Relaxed structures: P4/nmm PrOBr(001) on P42/mnm SnO2(110)

5 cells of PrOBr(001) on 4 of SnO2(110), with [2-10] along [1-12]; the film is strained by +3.6% and −1.2% in the plane and −1.6% along its normal. The learned potential PET-MAD placed the film on the substrate, for up to three pairs of terminations. DFT then relaxed up to 6 Å on each side of the interface, with the rest of the substrate held and the rest of the film rigid, and the same atoms of each slab alone.

The interface (30 Br, 126 O, 30 Pr and 48 Sn atoms), relaxed in r2SCAN+rVV10:
234
Lattice="6.4097 6.7203 0 -6.4097 6.7203 0 0 0 56" pbc="T T F"
O -0.001 0 7.215
O -3.206 6.721 7.215
O -0.001 6.721 7.215
O 3.204 6.721 7.215
O -1.602 2.111 8.389
O 1.602 2.111 8.389
O -1.603 4.6 8.386
O 1.602 4.6 8.386
Sn -4.808 6.716 8.381
Sn -1.603 6.716 8.381
Sn 1.602 6.716 8.381
Sn 4.807 6.716 8.381
O -1.602 8.831 8.389
O 1.602 8.831 8.389
O -1.603 11.32 8.386
O 1.602 11.32 8.386
Sn -0.001 3.356 8.651
Sn -3.206 10.076 8.651
Sn -0.001 10.076 8.651
Sn 3.204 10.076 8.651
O -3.203 6.716 9.828
O 0.001 6.716 9.828
O 3.206 6.716 9.828
O 0.001 13.437 9.828
O -0.001 3.359 10.644
O 3.204 3.359 10.644
O 0 10.08 10.644
O 3.204 10.08 10.644
O -4.807 5.403 11.923
O -1.602 5.403 11.923
O 1.602 5.403 11.923
O 4.807 5.403 11.923
Sn -3.205 6.718 11.875
Sn 0 6.718 11.875
Sn 3.205 6.718 11.875
O -4.807 8.033 11.922
O -1.602 8.033 11.922
O 1.602 8.033 11.922
O 4.807 8.033 11.922
Sn 0 13.438 11.875
Sn -1.603 3.358 11.964
Sn 1.602 3.358 11.964
Sn -1.603 10.078 11.964
Sn 1.602 10.078 11.964
O -3.205 3.36 13.221
O 0 3.36 13.221
O 3.205 3.36 13.221
O 0 10.08 13.221
O 0 0 13.969
O -3.205 6.72 13.969
O 0 6.72 13.969
O 3.205 6.72 13.969
O -1.602 2.054 15.275
O 1.602 2.054 15.275
Sn -3.205 3.36 15.275
Sn 0 3.36 15.275
Sn 3.205 3.36 15.275
O -1.602 4.666 15.275
O 1.602 4.666 15.275
Sn -4.807 6.72 15.275
Sn -1.602 6.72 15.275
Sn 1.602 6.72 15.275
Sn 4.807 6.72 15.275
O -1.602 8.774 15.275
O 1.602 8.774 15.275
Sn 0 10.08 15.275
O -1.602 11.386 15.275
O 1.602 11.386 15.275
O 0 0 16.581
O -3.205 6.72 16.581
O 0 6.72 16.581
O 3.205 6.72 16.581
O -3.205 3.36 17.329
O 0 3.36 17.329
O 3.205 3.36 17.329
O 0 10.08 17.329
Sn 0 0 18.635
Sn -1.602 3.36 18.635
Sn 1.602 3.36 18.635
O -4.807 5.414 18.635
O -1.602 5.414 18.635
O 1.602 5.414 18.635
O 4.807 5.414 18.635
Sn -3.205 6.72 18.635
Sn 0 6.72 18.635
Sn 3.205 6.72 18.635
O -4.807 8.026 18.635
O -1.602 8.026 18.635
O 1.602 8.026 18.635
O 4.807 8.026 18.635
Sn -1.602 10.08 18.635
Sn 1.602 10.08 18.635
O -3.205 3.36 19.941
O 0 3.36 19.941
O 3.205 3.36 19.941
O 0 10.08 19.941
O 0 0 20.689
O -3.205 6.72 20.689
O 0 6.72 20.689
O 3.205 6.72 20.689
Sn -4.807 6.721 21.927
O -1.606 2.045 21.98
O 1.603 2.047 21.975
Sn -3.204 3.362 22.03
Sn -0.003 3.358 22.03
Sn 3.203 3.361 22.011
O -1.601 4.676 21.983
O 1.6 4.677 21.994
Sn -1.59 6.72 21.961
Sn 1.602 6.72 21.996
Sn 4.795 6.721 21.96
O -1.603 8.765 21.984
O 1.603 8.763 21.99
Sn 0.002 10.079 22.011
O -1.603 11.396 21.986
O 1.601 11.395 21.976
O 0.01 0.018 23.247
O -3.215 6.697 23.247
O -0.011 6.714 23.319
O 3.216 6.722 23.319
O 3.195 3.357 24.044
O 0.011 10.09 24.043
O -0.011 3.343 24.069
O -3.194 3.382 24.07
Sn 0.013 0.019 25.222
Sn -3.218 6.7 25.223
O 4.862 5.46 25.405
Sn -0.014 6.744 25.354
Sn 3.219 6.696 25.353
O -1.657 7.978 25.405
Sn -1.602 10.079 25.426
Sn -1.602 3.36 25.517
Sn 1.621 3.38 25.471
O -4.822 5.46 25.473
O -1.629 5.466 25.537
O 1.588 5.469 25.47
O -4.793 7.981 25.469
O 1.619 7.97 25.473
O 4.834 7.974 25.54
Sn 1.583 10.06 25.47
O 3.245 3.485 26.649
O -0.04 9.948 26.648
O 0.043 3.408 26.673
O 3.162 10.037 26.67
Br 3.502 6.375 28.343
Br -0.301 7.048 28.344
Br -4.207 8.452 28.748
Br 0.994 11.671 28.757
Br -1.606 3.34 29.006
Pr -1.606 10.063 30.083
Pr 0.922 4.654 30.16
Pr 2.274 8.753 30.164
Pr -0.296 0.672 30.268
Pr -2.918 6.014 30.267
O 1.598 6.703 31.25
O 2.902 4.023 31.262
O -2.202 8.066 31.297
O 0.293 9.383 31.265
O -1.012 12.061 31.298
O 0.354 2.678 31.417
O -3.567 4.008 31.418
O -0.937 5.38 31.404
O 4.133 8.026 31.407
O -4.811 6.704 31.497
Pr -1.606 3.343 32.537
Pr 3.496 6.019 32.499
Pr -0.301 7.386 32.498
Pr -4.127 8.736 32.529
Pr 0.914 11.392 32.529
Br -0.325 0.655 33.997
Br 0.957 4.687 33.997
Br -2.889 6.031 33.997
Br 2.239 8.719 33.997
Br -1.607 10.063 33.997
Br -1.607 3.343 35.968
Br 3.521 6.031 35.968
Br -0.325 7.375 35.968
Br -4.17 8.719 35.968
Br 0.957 11.407 35.968
Pr -0.326 0.655 37.442
Pr 0.956 4.687 37.442
Pr -2.89 6.031 37.442
Pr 2.238 8.719 37.442
Pr -1.608 10.063 37.442
O 0.315 2.671 38.599
O -3.531 4.015 38.599
O 2.879 4.016 38.614
O -0.966 5.36 38.614
O -4.812 6.704 38.614
O 1.597 6.703 38.599
O -2.249 8.047 38.599
O 4.161 8.048 38.614
O 0.316 9.392 38.614
O -0.967 12.079 38.599
Pr -1.608 3.344 39.769
Pr 3.52 6.032 39.769
Pr -0.326 7.376 39.769
Pr -4.172 8.72 39.769
Pr 0.956 11.408 39.769
Br -0.325 0.655 41.244
Br 0.957 4.687 41.244
Br -2.889 6.031 41.244
Br 2.239 8.719 41.244
Br -1.607 10.063 41.244
Br -1.607 3.343 43.215
Br 3.521 6.031 43.215
Br -0.325 7.375 43.215
Br -4.17 8.719 43.215
Br 0.957 11.407 43.215
Pr -0.327 0.657 44.706
Pr 0.955 4.689 44.706
Pr -2.891 6.033 44.706
Pr 2.237 8.721 44.706
Pr -1.609 10.065 44.706
O 0.318 2.677 45.901
O -3.527 4.021 45.901
O 2.884 4.019 45.91
O -0.962 5.363 45.91
O -4.808 6.707 45.91
O 1.6 6.709 45.901
O -2.245 8.053 45.901
O 4.166 8.051 45.91
O 0.32 9.395 45.91
O -0.964 12.085 45.901
Pr -1.607 3.348 47.097
Pr 3.52 6.036 47.097
Pr -0.326 7.38 47.097
Pr -4.171 8.724 47.097
Pr 0.956 11.412 47.097
Br -0.327 0.662 48.688
Br 0.955 4.694 48.688
Br -2.891 6.038 48.688
Br 2.237 8.727 48.688
Br -1.608 10.071 48.688

The strained slab of P4/nmm PrOBr(001) alone (30 Br, 30 O and 30 Pr atoms), relaxed in r2SCAN+rVV10:
90
Lattice="6.4097 6.7203 0 -6.4097 6.7203 0 0 0 33.6" pbc="T T F"
Br -1.611 3.34 6.793
Br 3.517 6.027 6.793
Br -0.329 7.372 6.793
Br -4.174 8.715 6.793
Br 0.953 11.404 6.793
Pr -0.329 0.65 8.38
Pr 0.953 4.683 8.38
Pr -2.893 6.027 8.38
Pr 2.235 8.715 8.38
Pr -1.611 10.059 8.38
O 0.312 2.667 9.529
O -3.534 4.011 9.529
O 1.594 6.699 9.529
O -2.252 8.043 9.529
O -0.97 12.075 9.529
O 2.876 4.011 9.557
O -0.97 5.355 9.557
O -4.816 6.699 9.557
O 4.158 8.043 9.557
O 0.312 9.387 9.557
Pr -1.611 3.339 10.711
Pr 3.517 6.027 10.711
Pr -0.329 7.371 10.711
Pr -4.175 8.715 10.711
Pr 0.953 11.403 10.711
Br -0.329 0.65 12.191
Br 0.953 4.682 12.191
Br -2.892 6.026 12.191
Br 2.235 8.714 12.191
Br -1.61 10.058 12.191
Br -1.61 3.338 14.162
Br 3.518 6.026 14.162
Br -0.328 7.37 14.162
Br -4.174 8.714 14.162
Br 0.954 11.402 14.162
Pr -0.329 0.65 15.637
Pr 0.953 4.682 15.637
Pr -2.893 6.026 15.637
Pr 2.235 8.714 15.637
Pr -1.611 10.058 15.637
O 0.311 2.666 16.794
O -3.535 4.01 16.794
O 2.876 4.011 16.808
O -0.97 5.355 16.808
O -4.816 6.699 16.808
O 1.593 6.698 16.794
O -2.253 8.042 16.794
O 4.158 8.043 16.808
O 0.312 9.387 16.808
O -0.971 12.074 16.794
Pr -1.612 3.339 17.963
Pr 3.516 6.027 17.963
Pr -0.33 7.371 17.963
Pr -4.175 8.715 17.963
Pr 0.952 11.403 17.963
Br -0.329 0.65 19.439
Br 0.953 4.682 19.439
Br -2.892 6.026 19.439
Br 2.235 8.714 19.439
Br -1.61 10.058 19.439
Br -1.61 3.338 21.41
Br 3.518 6.026 21.41
Br -0.328 7.37 21.41
Br -4.174 8.714 21.41
Br 0.954 11.402 21.41
Pr -0.331 0.652 22.901
Pr 0.951 4.684 22.901
Pr -2.895 6.028 22.901
Pr 2.233 8.716 22.901
Pr -1.613 10.061 22.901
O 0.315 2.672 24.096
O -3.531 4.016 24.096
O 2.881 4.014 24.104
O -0.965 5.358 24.104
O -4.811 6.702 24.104
O 1.597 6.704 24.096
O -2.249 8.049 24.096
O 4.162 8.046 24.104
O 0.317 9.39 24.104
O -0.967 12.081 24.096
Pr -1.611 3.343 25.292
Pr 3.517 6.031 25.292
Pr -0.329 7.375 25.292
Pr -4.175 8.719 25.292
Pr 0.953 11.407 25.292
Br -0.33 0.657 26.882
Br 0.952 4.69 26.882
Br -2.894 6.034 26.882
Br 2.234 8.722 26.882
Br -1.612 10.066 26.882
